Relaxed structures: amorphous SiO2/HfO2 with an oxide layer of 75% Mg and 25% Hg

Each slab has the added oxide between SiO2 below and HfO2 above. Learned potentials melted, quenched and relaxed it. DFT then relaxed only its middle, for up to 12 steps.

A slab (Hf24Hg2Mg6O104Si24), relaxed in r2SCAN:
160
Lattice="10.5 0 0 0 10.5 0 0 0 28" pbc="T T F"
O 1.678 7.81 5.082
O 2.26 10.498 5.315
O 1.025 2.388 5.525
O 9.948 6.637 5.547
O 1.518 5.007 5.58
O 4.038 8.484 5.734
Si 2.509 8.99 5.84
O 7.526 5.428 5.853
Si 1.042 6.544 5.864
Si 2.102 1.363 6.19
O 3.497 2.172 6.18
O 5.216 6.1 6.215
O 5.687 0.768 6.34
O 5.747 3.474 6.255
Si 0.705 3.779 6.3
O 9.637 4.157 6.273
Si 9.001 5.64 6.402
Si 6.244 4.941 6.701
Si 4.938 7.596 6.743
Si 4.978 2.168 6.795
O 6.199 8.6 7.015
O 2.074 9.091 7.393
O 1.365 6.654 7.463
Si 6.011 10.142 7.481
O 1.629 1.094 7.739
O 0.963 3.523 7.902
O 8.922 6.267 7.894
O 7.383 0.137 8.149
O 4.189 7.248 8.111
O 9.574 1.588 8.198
O 6.573 4.87 8.308
O 4.911 2.234 8.438
Si 1.471 7.997 8.388
Si 0.591 2.062 8.542
O 4.709 10.22 8.507
O 10.448 8.305 8.815
Si 8.236 1.189 9.017
Si 9.459 7.043 9.184
O 7.408 2.535 9.253
Si 4.646 1.05 9.55
Si 6.794 3.956 9.629
Si 3.943 7.453 9.681
O 2.371 7.93 9.73
O 0.818 1.759 10.114
O 10.334 6.07 10.133
O 8.07 7.434 10.074
O 3.353 1.758 10.202
O 4.002 5.926 10.165
O 7.927 4.789 10.44
O 8.474 0.501 10.517
O 4.955 8.383 10.487
O 5.516 3.878 10.641
Mg 6.767 9.317 10.577
O 5.55 0.469 10.75
Si 2.08 1.417 11.122
Si 7.653 6.195 11.184
Si 4.835 5.205 11.318
O 2.416 10.424 11.636
O 6.147 6.153 11.742
Si 10.45 6.016 11.761
Mg 4.288 9.663 11.872
Si 9.034 0.7 12.138
O 0.388 4.551 12.193
O 8.85 6.31 12.282
O 0.669 7.314 12.326
O 9.711 2.153 12.397
O 1.832 2.381 12.41
O 7.311 8.773 12.38
O 10.014 9.947 12.407
O 3.788 5.074 12.518
Mg 1.386 9.121 12.607
Mg 9.2 8.217 12.949
Si 0.444 3.095 12.957
O 3.468 8.252 13.1
O 7.738 0.646 13.159
Si 6.917 9.775 13.618
O 5.293 10.045 13.665
Hf 3.257 6.485 13.914
O 0.474 3.333 14.524
O 1.748 9.338 14.57
Hg 3.981 3.077 14.702
O 9.728 7.748 14.74
O 4.595 5.059 14.837
O 1.55 6.339 14.894
O 7.448 9.137 14.99
Hf 3.777 9.563 15.021
O 6.992 6.278 15.089
O 3.511 1.203 15.261
O 6.648 3.546 15.34
Si 6.107 5.046 15.556
O 3.918 7.57 15.63
Hf 0.874 8.076 15.805
Mg 0.512 4.726 15.867
Hf 8.233 7.536 16.067
Hg 7.88 2.104 16.187
O 9.284 5.758 16.734
O 5.036 10.035 16.744
O 2.373 4.865 16.89
O 2.345 10.018 16.914
O 9.163 0.756 17.073
O 5.577 5.415 17.093
O 9.875 8.516 17.157
Hf 3.791 1.187 17.337
Hf 3.643 6.391 17.373
Mg 0.439 1.463 17.543
O 0.064 3.418 17.604
O 1.85 7.453 17.595
O 4.996 2.63 17.752
O 7.375 8.383 17.796
O 2.205 2.119 18.091
O 7.679 3.275 18.227
Hf 9.121 4.706 18.431
Hf 8.997 9.784 18.428
Hf 5.733 9.308 18.51
Hf 1.886 4.035 18.608
O 4.142 7.972 18.593
Hf 5.943 4.124 18.663
Hf 2.3 9.115 18.653
O 0.447 10.398 18.999
O 3.904 0.034 19.075
O 7.237 0.099 19.103
O 3.808 5.152 19.058
O 0.44 5.367 19.179
O 7.383 5.575 19.164
O 2.139 4.142 20.742
O 5.642 4.143 20.744
O 9.142 4.144 20.746
O 2.141 9.393 20.731
O 5.638 9.395 20.732
O 9.142 9.398 20.73
O 2.14 1.419 20.926
O 5.641 1.419 20.93
O 9.141 1.423 20.927
O 2.141 6.666 20.937
O 5.642 6.667 20.935
O 9.142 6.669 20.926
Hf 0.39 0.304 21.213
Hf 3.889 0.303 21.212
Hf 7.391 0.306 21.212
Hf 0.39 5.552 21.226
Hf 3.891 5.553 21.227
Hf 7.392 5.552 21.228
Hf 2.141 2.885 22.322
Hf 5.641 2.885 22.324
Hf 9.141 2.885 22.325
Hf 2.141 8.141 22.318
Hf 5.642 8.141 22.318
Hf 9.142 8.14 22.313
O 0.391 1.735 22.744
O 3.889 1.736 22.742
O 7.391 1.736 22.746
O 0.392 4.178 22.698
O 3.889 4.178 22.697
O 7.39 4.178 22.7
O 0.386 6.991 22.748
O 7.395 6.992 22.748
O 0.39 9.431 22.684
O 3.889 9.432 22.685
O 7.387 9.431 22.681
O 3.891 6.991 22.751

A slab (Hf24Hg2Mg6O104Si24), relaxed in r2SCAN:
160
Lattice="10.5 0 0 0 10.5 0 0 0 28" pbc="T T F"
O 0.426 2.668 5.098
O 3.056 2.138 5.22
O 5.72 2.302 5.163
O 8.345 2.953 5.25
O 6.562 4.777 5.729
Si 6.883 3.196 5.858
Si 4.426 1.811 6.011
Si 9.728 3.36 5.958
Si 1.737 2.535 6.054
O 10.031 4.957 6.083
O 4.343 6.039 6.053
O 3.531 8.483 6.131
O 1.696 6.511 6.232
O 4.562 0.267 6.387
Si 3.181 6.99 6.633
O 1.871 3.975 6.822
Si 5.746 5.693 6.777
Si 0.891 5.282 6.924
O 1.403 1.349 7.13
O 6.633 6.939 7.265
Si 4.098 9.515 7.254
O 4.299 2.592 7.434
O 6.863 2.815 7.453
O 9.836 2.84 7.513
O 9.449 0.381 7.987
Si 0.095 1.511 8.085
O 5.412 4.876 8.139
O 5.341 8.984 8.143
Si 5.512 3.273 8.253
O 3.284 7.019 8.268
O 7.892 8.933 8.315
O 2.936 9.624 8.405
O 0.522 5.616 8.462
Si 6.588 8.017 8.47
Si 8.454 10.22 9.055
Si 2.825 8.242 9.294
O 1.23 7.959 9.564
O 7.254 0.666 9.659
O 0.443 1.664 9.662
Si 0.393 6.606 9.726
O 5.479 3.038 9.83
O 7.547 4.698 9.819
O 9.304 6.843 9.753
O 6.778 7.231 9.951
O 9.302 9.67 10.306
Si 8.006 6.155 10.382
O 3.69 8.297 10.611
Si 6.524 3.863 10.79
Si 6.773 1.083 11.178
Si 0.781 1.776 11.248
O 0.827 5.973 11.222
O 2.403 1.692 11.345
O 5.18 0.889 11.409
O 7.26 2.616 11.528
Hg 4.976 7.01 11.687
O 0.163 3.181 11.801
Si 9.192 10.058 11.85
O 5.84 4.843 11.852
O 8.437 5.753 11.906
O 10.488 0.547 12.107
O 7.723 0.192 12.157
Si 3.754 1.229 12.176
O 3.282 5.566 12.414
Si 1.899 6.329 12.487
O 9.274 8.724 12.748
Hf 9.95 4.737 12.786
O 1.829 7.93 12.766
O 3.27 10.332 12.802
O 4.069 2.414 13.242
Mg 4.569 4.305 13.238
Si 2.863 8.969 13.561
O 1.067 5.586 13.697
O 4.155 8.102 13.849
Si 8.573 7.964 14.044
O 7.007 7.618 14.054
O 9.226 6.436 14.264
O 0.878 1.828 14.395
O 9.313 3.671 14.391
Mg 7.323 5.73 14.58
Mg 0.204 10.327 14.618
O 5.506 5.073 14.85
O 2.002 9.487 14.866
O 9.094 0.96 15.038
Si 9.943 2.308 15.077
Hg 2.726 2.311 15.16
Mg 4.754 6.966 15.243
O 9.34 8.81 15.217
Mg 0.421 6.651 15.292
O 10.286 2.782 16.618
O 7.463 5.761 16.599
O 3.884 3.142 16.693
O 3.789 5.742 16.723
O 0.962 7.878 16.676
O 4.034 8.348 16.737
O 0.326 0.059 16.81
O 3.804 0.407 16.75
O 7.061 0.515 16.797
O 7.286 3.279 16.846
O 0.361 5.359 16.801
O 7.107 8.517 16.827
Hf 8.763 9.887 16.916
Hf 5.563 4.537 16.963
Hf 2.124 9.595 17.031
Hf 9.025 4.474 17.222
Hf 5.491 9.809 17.301
Mg 2.219 4.595 17.352
Hf 0.305 1.68 18.349
Hf 3.727 1.845 18.338
Hf 7.208 1.907 18.327
Hf 3.824 7.049 18.349
Hf 7.381 7.151 18.281
O 5.65 5.988 18.406
Hf 0.435 6.96 18.365
O 2.051 0.633 18.525
O 8.968 0.779 18.46
O 9.078 5.978 18.579
O 9.097 8.535 18.56
O 5.465 0.744 18.717
O 1.963 3.139 18.675
O 5.465 3.286 18.718
O 2.129 5.958 18.747
O 9.056 3.277 18.823
O 2.151 8.507 18.777
O 5.532 8.498 18.845
O 0.296 2.118 20.445
O 3.799 2.118 20.442
O 7.306 2.116 20.445
O 0.296 7.369 20.434
O 3.797 7.37 20.435
O 7.301 7.365 20.437
O 0.294 4.643 20.637
O 3.796 4.642 20.638
O 7.299 4.642 20.637
O 0.296 9.896 20.629
O 3.8 9.896 20.631
O 7.299 9.893 20.626
Hf 2.044 3.528 20.928
Hf 5.547 3.53 20.929
Hf 9.046 3.525 20.932
Hf 2.046 8.782 20.915
Hf 5.548 8.779 20.918
Hf 9.047 8.775 20.915
Hf 0.296 0.861 22.024
Hf 3.799 0.865 22.024
Hf 7.3 0.858 22.024
Hf 0.295 6.117 22.021
Hf 3.794 6.118 22.021
Hf 7.297 6.115 22.023
O 2.049 2.155 22.399
O 5.546 2.156 22.398
O 9.048 2.153 22.407
O 2.043 7.409 22.387
O 5.543 7.41 22.393
O 9.047 7.408 22.393
O 2.047 10.214 22.444
O 5.551 10.214 22.447
O 9.046 10.209 22.445
O 2.044 4.968 22.451
O 5.546 4.97 22.451
O 9.044 4.966 22.454

A slab (Hf24Hg2Mg6O104Si24), relaxed in r2SCAN:
160
Lattice="10.5 0 0 0 10.5 0 0 0 28" pbc="T T F"
O 8.34 2.939 5.103
O 9.342 5.638 5.342
O 2.795 9.296 5.533
O 4.373 0.968 5.691
O 0.444 3.66 5.701
O 0.24 7.899 5.666
Si 9.357 4.074 5.789
O 2.63 5.498 5.807
O 7.881 7.636 6.063
O 5.598 9.187 6.113
O 5.832 3.13 6.231
Si 9.432 7.019 6.21
Si 4.148 9.952 6.238
O 2.979 3.093 6.308
Si 1.805 4.212 6.433
O 5.072 6.774 6.4
Si 1.552 8.604 6.406
Si 4.413 2.364 6.539
Si 7.42 2.819 6.511
Si 6.339 7.835 6.677
Si 3.541 6.37 6.855
O 8.438 3.956 7.187
O 2.469 7.542 7.27
O 0.802 9.751 7.269
O 7.462 1.465 7.444
O 9.897 6.681 7.75
O 3.784 10.035 7.831
O 1.189 4.68 7.889
O 4.423 2.023 8.127
O 3.766 5.393 8.13
O 6.7 7.83 8.255
Si 0.62 0.262 8.508
O 9.77 1.144 8.495
O 1.883 1.278 8.509
Si 3.447 0.871 8.692
Si 0.252 5.694 8.75
Si 8.202 1.289 8.899
O 7.927 10.401 9.629
Mg 8.094 4.412 9.69
O 9.894 4.74 9.661
O 0.941 6.777 9.717
O 0.703 9.706 9.719
Si 4.05 5.591 9.753
Si 6.528 7.507 9.821
O 7.87 2.474 9.93
O 5.093 6.809 9.881
O 3.619 0.354 10.219
O 4.491 4.116 10.281
O 7.601 6.353 10.255
O 2.995 6.045 10.884
O 6.86 8.685 10.893
Si 8.041 9.778 11.113
Si 1.508 6.551 11.199
Si 0.613 9.386 11.281
O 9.514 9.185 11.544
Si 2.954 0.671 11.668
O 2.941 2.291 11.712
Si 4.266 3.276 11.666
O 7.192 4.399 11.657
O 1.382 8.057 11.848
O 1.414 0.152 11.945
O 5.525 2.275 11.921
Si 7.474 5.97 11.916
Hf 7.559 2.498 12.208
O 0.899 5.454 12.208
O 7.882 0.404 12.283
O 8.967 6.112 12.505
O 6.292 6.831 12.535
O 9.505 3.415 12.693
O 3.836 10.402 12.784
O 4.087 4.13 13.001
Si 10.031 4.973 12.954
Hg 5.051 5.932 13.967
O 7.059 2.494 14.103
Mg 5.036 2.768 14.139
O 6.135 10.191 14.226
Si 4.546 10.265 14.225
O 10.338 4.853 14.541
Mg 10.403 2.872 14.562
Hf 8.038 10.399 14.623
O 7.529 5.788 14.756
O 8.453 8.442 14.83
O 9.568 1.183 14.908
O 4.121 8.835 14.944
O 4.198 1.169 15.034
Hg 2.291 7.873 15.125
Mg 7.253 3.993 15.302
O 5.262 4.279 15.452
Si 7.764 7.144 15.54
O 0.926 7.014 16.418
Mg 10.274 5.19 16.483
O 6.46 7.581 16.459
O 7.966 0.052 16.62
O 0.367 2.998 16.555
O 8.252 3.212 16.767
O 8.779 6.692 16.811
O 3.007 3.157 16.863
O 3.673 6.609 16.973
O 0.105 10.139 17.037
O 2.968 10.067 17.01
Hf 4.068 1.368 17.133
Hf 9.627 1.426 17.062
Hf 4.399 4.648 17.23
Mg 9.981 8.297 17.249
Hf 4.551 8.543 17.301
O 5.471 10.425 17.453
O 5.455 2.739 17.787
O 6.105 5.19 18.109
O 0.747 5.069 18.226
Hf 1.605 3.23 18.351
Hf 7.252 3.403 18.448
Hf 1.967 6.696 18.395
Hf 7.335 6.763 18.414
Hf 7.175 10.058 18.443
Hf 1.574 10.149 18.474
O 0.503 1.516 18.659
O 0.771 8.29 18.728
O 8.202 1.443 18.819
O 5.963 8.327 18.76
O 8.509 8.534 18.772
O 3.065 1.425 18.89
O 3.197 4.874 18.923
O 3.29 8.39 18.897
O 8.426 5.02 18.971
O 7.264 3.205 20.547
O 7.265 6.704 20.546
O 7.263 10.206 20.547
O 2.012 3.205 20.556
O 2.014 6.704 20.558
O 2.012 10.207 20.557
O 9.791 3.202 20.747
O 9.792 6.702 20.745
O 9.79 10.2 20.748
O 4.538 3.2 20.752
O 4.539 6.699 20.75
O 4.538 10.2 20.752
Hf 3.425 1.451 21.044
Hf 8.677 1.451 21.032
Hf 3.425 4.95 21.043
Hf 8.677 4.951 21.031
Hf 3.426 8.45 21.042
Hf 8.678 8.45 21.031
Hf 0.76 3.2 22.139
Hf 6.014 3.2 22.134
Hf 0.76 6.7 22.139
Hf 6.014 6.699 22.133
Hf 0.76 10.2 22.14
Hf 6.014 10.199 22.134
O 2.055 1.454 22.516
O 7.307 1.453 22.504
O 2.054 4.951 22.515
O 7.307 4.952 22.502
O 2.055 8.453 22.513
O 7.306 8.452 22.501
O 4.868 1.45 22.565
O 10.114 1.45 22.56
O 4.867 4.95 22.564
O 10.113 4.952 22.561
O 4.867 8.449 22.564
O 10.113 8.449 22.561

A slab (Hf24Hg2Mg6O104Si24), relaxed in r2SCAN:
160
Lattice="10.5 0 0 0 10.5 0 0 0 28" pbc="T T F"
O 9.453 3.037 5.148
O 6.88 1.986 5.158
O 0.9 5.006 5.252
O 8.8 5.603 5.373
O 7.811 8.13 5.393
O 8.746 0.333 5.531
O 3.539 5.602 5.55
Si 8.409 1.913 5.734
O 6.226 5.941 5.652
O 4.389 0.881 5.811
Si 9.922 4.499 5.768
O 1.839 7.519 5.762
O 4.967 3.49 5.857
Si 2.026 5.938 6.015
Si 7.684 6.596 5.995
Si 5.539 1.998 6.081
O 10.185 8.838 6.081
Si 8.664 9.329 6.142
O 2.057 10.131 6.063
Si 4.941 5.082 6.168
Si 1.22 8.806 6.505
Si 3.386 0.126 6.852
O 8.416 2.32 7.305
O 10.035 4.465 7.397
O 3.985 9.291 7.538
O 5.978 1.661 7.627
O 1.813 5.718 7.616
O 7.998 6.759 7.609
O 8.048 9.364 7.662
O 4.933 5.23 7.771
O 3.024 1.074 8.096
O 1.264 8.725 8.127
O 1.68 3.224 8.194
Si 0.859 4.606 8.311
O 5.887 7.891 8.32
Si 7.259 2.281 8.421
Si 7.469 8.053 8.461
Si 4.512 8.521 8.839
O 6.734 3.758 8.905
Si 2.793 2.38 8.965
Si 5.234 4.365 9.123
O 4.158 3.164 9.16
O 3.338 7.525 9.315
Si 1.917 8.293 9.504
O 7.681 1.637 9.822
O 0.443 4.893 9.822
O 7.928 7.896 9.993
O 4.973 9.476 10.097
O 2.227 9.697 10.213
O 0.875 7.413 10.291
O 2.224 1.885 10.395
Hg 8.704 0.131 10.502
O 5.069 5.079 10.576
Si 0.53 6.001 11.003
Si 2.339 0.476 11.146
Si 8.615 7.643 11.449
O 9.505 6.307 11.528
O 9.348 9.125 11.69
Si 4.866 9.569 11.746
O 3.764 0.406 11.99
O 1.07 0.416 12.137
O 1.614 5.614 12.08
Si 5.027 4.572 12.174
O 4.449 3.027 12.313
O 6.299 10.107 12.33
O 4.21 8.322 12.419
O 6.601 4.383 12.624
Mg 6.624 2.383 12.703
O 7.663 7.643 12.763
Mg 2.817 7.075 12.954
O 1.229 8.267 13.084
O 8.201 1.277 13.248
O 4.229 5.553 13.173
Si 0.988 9.78 13.347
Hf 8.03 9.725 13.421
Mg 1.824 4.429 13.615
O 0.19 3.382 13.652
Mg 7.191 5.913 13.753
Hf 3.791 1.823 13.915
O 10.104 10.236 14.089
O 2.27 10.432 14.241
O 5.622 1.726 14.281
Hf 9.88 1.9 14.468
O 3.115 3.447 14.78
O 2.211 6.126 14.758
O 8.64 6.022 15.118
Hg 0.17 6.233 15.101
O 6.039 5.672 15.343
O 7.648 9.72 15.31
Mg 6.916 1.098 15.449
Hf 4.047 5.511 15.649
Si 1.994 0.331 15.809
O 0.97 1.624 15.78
O 8.489 2.253 15.824
O 3.406 1.118 16.078
Hf 7.537 5.793 16.824
O 1.392 9.763 16.769
O 1.101 4.185 16.965
O 4.168 6.84 17.064
O 6.495 0.645 17.233
Hf 2.485 2.728 17.201
O 3.983 4.21 17.197
O 6.849 7.622 17.224
O 6.884 3.905 17.287
Hf 7.843 9.425 17.457
O 9.476 5.868 17.663
Hf 8.178 2.358 17.852
O 9.579 8.702 17.877
O 8.995 0.583 18.119
Si 0.092 4.722 18.133
O 9.606 3.466 18.447
O 4.155 9.317 18.41
Hf 5.216 7.631 18.549
Hf 0.421 10.432 18.463
O 1.453 1.702 18.589
O 4.067 2.165 18.574
Hf 5.121 0.445 18.723
Hf 5.37 3.82 18.671
Mg 0.134 7.379 18.838
O 6.152 5.707 19.007
O 1.043 5.596 19.12
O 6.628 9.259 19.131
O 6.611 2.219 19.212
O 1.32 8.955 19.274
O 0.045 0.376 20.802
O 5.296 0.378 20.805
O 0.044 3.871 20.798
O 5.295 3.876 20.806
O 0.043 7.375 20.798
O 5.295 7.376 20.805
O 2.576 0.375 20.996
O 7.825 0.38 21
O 2.575 3.877 20.993
O 7.824 3.878 20.999
O 2.574 7.376 20.998
O 7.824 7.379 21.005
Hf 1.46 2.125 21.279
Hf 6.71 2.129 21.289
Hf 1.462 5.624 21.28
Hf 6.712 5.628 21.29
Hf 1.462 9.126 21.281
Hf 6.713 9.13 21.288
Hf 4.048 0.375 22.389
Hf 9.299 0.378 22.388
Hf 4.046 3.876 22.389
Hf 9.3 3.876 22.387
Hf 4.048 7.375 22.39
Hf 9.302 7.376 22.389
O 0.098 2.127 22.758
O 2.903 2.128 22.805
O 5.346 2.126 22.765
O 8.154 2.129 22.813
O 0.098 5.624 22.755
O 2.903 5.625 22.81
O 5.346 5.627 22.764
O 8.156 5.627 22.816
O 0.098 9.121 22.757
O 2.904 9.127 22.811
O 5.346 9.125 22.761
O 8.156 9.132 22.815

A slab (Hf24Hg2Mg6O104Si24), relaxed in r2SCAN:
160
Lattice="10.5 0 0 0 10.5 0 0 0 29" pbc="T T F"
O 8.882 0.385 5.388
O 0.942 1.291 5.481
O 3.593 0.827 5.615
O 0.524 9.231 5.61
O 6.196 0.616 5.7
O 0.556 6.672 5.842
Si 10.387 0.167 5.968
O 2.601 3.229 6.123
Si 7.65 1.052 6.234
Si 2.325 1.642 6.224
O 7.774 2.646 6.181
O 9.667 4.363 6.339
O 2.803 8.039 6.347
O 5.389 7.23 6.53
Si 1.197 8.036 6.463
Si 4.857 0.524 6.598
O 7.023 5.058 6.604
O 4.294 5.002 6.935
Si 0.125 5.529 6.909
Si 8.195 3.984 6.96
Si 5.708 5.776 7.191
Si 4.173 8.086 7.207
Si 2.924 4.26 7.338
O 4.696 9.592 7.3
O 10.269 0.291 7.578
O 1.544 5.079 7.569
O 7.701 0.554 7.785
O 2.305 1.253 7.827
O 4.858 1.587 7.856
O 9.619 6.216 8.002
O 0.794 8.129 8.06
O 8.791 8.791 8.482
Si 8.999 10.402 8.488
O 8.339 3.732 8.557
Si 3.509 1.893 8.734
O 3.242 3.494 8.743
O 3.883 7.493 8.701
Si 9.894 7.629 8.739
O 5.988 5.991 8.779
Si 4.948 6.831 9.733
Si 8.547 4.247 10.078
O 3.419 1.224 10.198
O 10.158 4.298 10.332
O 10.084 7.423 10.33
O 0.944 2.126 10.442
O 8.053 5.766 10.434
O 5.629 8.044 10.55
O 1.263 10.053 10.541
O 4.197 5.845 10.751
Hg 9.596 0.041 10.912
Si 1.974 0.952 10.928
O 7.671 3.201 10.977
Si 0.76 3.524 11.263
O 2.299 4.14 11.325
Si 8.937 6.837 11.318
O 5.065 3.557 11.72
Si 3.809 4.598 11.697
O 7.991 8.167 11.65
Si 6.382 8.366 11.946
Si 6.604 3.233 12.248
O 2.106 1.164 12.534
O 6.04 9.828 12.509
O 0.153 3.401 12.72
O 9.3 6.146 12.705
O 6.677 1.76 12.928
O 10.087 0.181 13.023
O 6.022 7.247 13.044
O 7.188 4.355 13.235
O 3.679 5.173 13.245
Si 1.08 0.542 13.646
Mg 7.527 6.22 13.572
Si 6.158 0.424 13.734
Mg 9.207 4.182 13.765
Hg 1.869 4.965 14.141
Mg 4.643 6.58 14.13
O 1.906 9.756 14.163
O 4.798 0.749 14.534
Mg 9.087 0.836 14.731
O 7.314 10.402 14.803
O 0.66 1.392 14.936
O 3.612 7.921 14.943
O 8.658 2.738 15.143
O 0.196 4.731 15.144
O 8.236 6.185 15.298
O 0.996 7.61 15.298
Si 2.183 8.64 15.275
Mg 0.065 2.933 15.873
O 5.449 6.127 15.919
Mg 10.112 6.496 15.872
O 5.636 2.923 15.963
Hf 4.653 1.174 16.538
O 5.275 9.686 16.533
O 8.835 0.791 16.814
Hf 7.524 2.771 16.849
O 2.634 9.247 16.775
O 3.199 2.783 16.857
Hf 4.569 4.441 16.942
Hf 4.475 7.868 16.893
O 8.78 8.045 16.873
O 8.795 4.482 16.998
Hf 7.298 9.738 17.009
O 3.167 6.066 17.067
Hf 7.359 6.19 17.076
O 6.427 1.105 17.509
O 6.371 7.855 17.668
O 0.331 2.708 17.801
O 6.395 4.487 17.756
O 0.254 6.215 17.881
O 0.258 9.699 18.051
O 3.777 0.855 18.574
Hf 9.835 0.938 18.597
Hf 9.826 7.989 18.628
Hf 2.353 2.646 18.745
Hf 9.869 4.448 18.677
O 3.875 4.338 18.836
Hf 2.25 6.19 18.845
O 3.793 7.981 18.803
Hf 2.228 9.689 18.794
O 8.411 2.674 18.883
O 8.259 9.728 18.91
O 8.381 6.21 18.969
O 1.32 0.984 19.338
O 1.349 4.41 19.331
O 1.309 7.92 19.395
O 5.77 2.661 20.138
O 5.758 6.183 20.143
O 5.754 9.678 20.129
Hf 4.779 0.917 20.622
O 9.22 0.92 20.583
O 9.195 4.419 20.598
O 9.201 7.982 20.591
O 3.283 2.622 20.657
Hf 4.834 4.416 20.688
O 3.29 6.176 20.677
Hf 4.81 7.937 20.677
O 3.266 9.706 20.67
Hf 7.704 2.679 20.951
Hf 7.703 6.182 20.95
Hf 7.703 9.68 20.954
O 6.813 0.93 21.576
O 0.789 2.67 21.607
O 6.815 4.43 21.569
O 0.788 6.176 21.61
O 6.813 7.93 21.577
O 0.787 9.674 21.619
Hf 10.225 0.928 22.323
Hf 10.227 4.428 22.311
Hf 10.225 7.928 22.319
O 3.866 0.926 22.497
Hf 2.539 2.675 22.544
O 3.868 4.43 22.495
Hf 2.54 6.176 22.546
O 3.87 7.928 22.507
Hf 2.54 9.674 22.549
O 9.011 2.678 22.67
O 9.009 6.172 22.666
O 9.009 9.674 22.676
O 1.5 0.928 23.392
O 1.5 4.423 23.383
O 1.499 7.922 23.391

A slab (Hf24Hg2Mg6O104Si24), relaxed in r2SCAN:
160
Lattice="10.5 0 0 0 10.5 0 0 0 28" pbc="T T F"
O 8.595 2.858 5.128
O 0.786 3.398 5.304
O 10.207 0.818 5.392
O 5.875 2.416 5.449
O 2.65 5.409 5.466
O 3.262 2.797 5.603
Si 10.053 2.413 5.73
O 3.583 8.041 5.676
O 1.741 9.798 5.668
O 4.184 0.282 5.888
Si 7.246 3.088 6.029
Si 2.167 3.931 6.007
Si 4.482 1.883 6.133
O 9.866 8.601 6.086
O 5.073 6.066 6.24
Si 0.245 10.005 6.202
O 7.181 4.684 6.311
Si 3.532 6.531 6.28
O 7.477 7.368 6.278
Si 3.209 9.513 6.264
Si 6.567 6.095 6.815
Si 8.673 8.107 7.11
O 10.048 2.59 7.34
O 7.49 2.323 7.438
O 2.063 4.099 7.642
O 4.572 2.184 7.722
O 2.935 6.519 7.801
O 0.291 10.341 7.792
O 3.147 9.309 7.866
O 8.343 9.506 7.905
Si 8.811 2.454 8.36
O 6.499 6.269 8.436
O 8.938 7.068 8.379
Si 2.335 5.307 8.712
Si 9.527 10.202 8.802
O 4.933 0.154 9.222
Si 5.201 1.73 9.187
O 8.821 3.788 9.24
O 9.147 1.171 9.306
Si 3.663 9.681 9.336
Si 7.629 6.85 9.421
O 0.993 5.87 9.456
O 6.776 1.882 9.631
O 3.325 4.822 9.895
O 9.98 9.262 10.007
O 2.417 10.449 10.033
O 4.16 8.438 10.246
O 6.765 7.951 10.258
O 8.029 5.84 10.587
O 4.835 2.444 10.709
Si 8.643 4.366 10.721
Si 0.571 5.932 11.027
Si 5.376 7.804 11.134
Si 6.529 2.243 11.226
O 10.131 4.629 11.345
O 7.555 3.491 11.542
Si 3.487 5.312 11.451
O 4.765 6.32 11.476
O 10.237 7.231 11.535
Si 10.28 8.849 11.525
Si 2.329 10.477 11.656
O 1.982 5.98 11.859
O 1.286 9.274 12.047
O 1.584 1.324 12.25
O 3.775 0.038 12.262
O 6.631 1.208 12.386
Mg 3.561 2.235 12.503
O 9.329 9.726 12.482
O 3.48 4.189 12.579
O 5.766 8.487 12.563
Mg 5.362 0.141 13.394
Hf 10.483 0.613 13.378
Mg 1.903 4.894 13.893
O 4.496 1.784 14.134
O 10.433 4.642 14.137
Si 6.299 8.044 14.108
O 9.545 2.052 14.194
Hg 9.086 6.072 14.19
O 7.94 7.758 14.165
O 5.434 6.857 14.675
O 6.173 9.503 14.846
O 0.238 10.033 14.921
O 2.05 3.223 14.957
Hg 7.421 2.184 15.188
O 1.9 6.371 15.155
Mg 8.76 9.215 15.361
Mg 3.702 7.017 15.568
Hf 0.093 3.199 15.731
Hf 3.771 2.454 15.784
O 5.769 3.308 16.206
O 8.766 3.826 16.283
O 7.952 0.282 16.384
O 2.545 0.846 16.406
O 4.153 5.361 16.672
O 9.982 8.287 16.682
Hf 0.893 6.741 16.833
O 2.132 8.401 16.754
O 10.387 1.44 16.867
O 4.707 8.264 16.884
Hf 1.01 10.158 16.917
O 4.966 1.01 16.951
O 0.392 4.771 17.065
O 7.304 7.983 17.135
Mg 5.868 6.544 17.17
Hf 6.143 9.816 17.154
Si 6.294 3.588 17.741
O 2.855 2.961 17.823
O 7.009 5.062 17.863
O 7.477 2.615 18.247
Hf 9.07 4.561 18.206
Hf 8.867 1.175 18.285
Hf 3.514 1.057 18.375
Hf 3.411 4.854 18.383
O 2.148 6.492 18.421
Hf 3.418 8.249 18.424
Hf 8.78 8.376 18.404
O 2.253 10.055 18.645
O 9.735 6.515 18.689
O 7.538 10.05 18.697
O 10.133 9.976 18.692
O 5.076 3.367 18.808
O 9.976 2.947 18.927
O 4.745 6.549 18.916
O 4.83 9.901 18.876
O 3.656 1.257 20.507
O 8.907 1.263 20.501
O 3.653 4.761 20.505
O 8.901 4.763 20.502
O 3.655 8.261 20.508
O 8.905 8.254 20.505
O 0.932 1.256 20.703
O 6.184 1.257 20.694
O 0.93 4.757 20.707
O 6.18 4.757 20.695
O 0.932 8.251 20.706
O 6.182 8.258 20.696
Hf 5.066 3.006 20.986
Hf 10.318 3.006 20.989
Hf 5.066 6.507 20.984
Hf 10.316 6.504 20.994
Hf 5.066 10.008 20.989
Hf 10.319 10.004 20.988
Hf 2.403 1.254 22.092
Hf 7.653 1.257 22.084
Hf 2.404 4.755 22.093
Hf 7.65 4.756 22.086
Hf 2.404 8.253 22.095
Hf 7.651 8.256 22.087
O 1.255 3.005 22.519
O 3.697 3.006 22.458
O 6.503 3.007 22.512
O 8.944 3.009 22.457
O 1.257 6.504 22.525
O 3.7 6.507 22.461
O 6.504 6.507 22.51
O 8.945 6.506 22.466
O 1.255 10.003 22.517
O 3.697 10.009 22.464
O 6.505 10.007 22.512
O 8.945 10.01 22.455
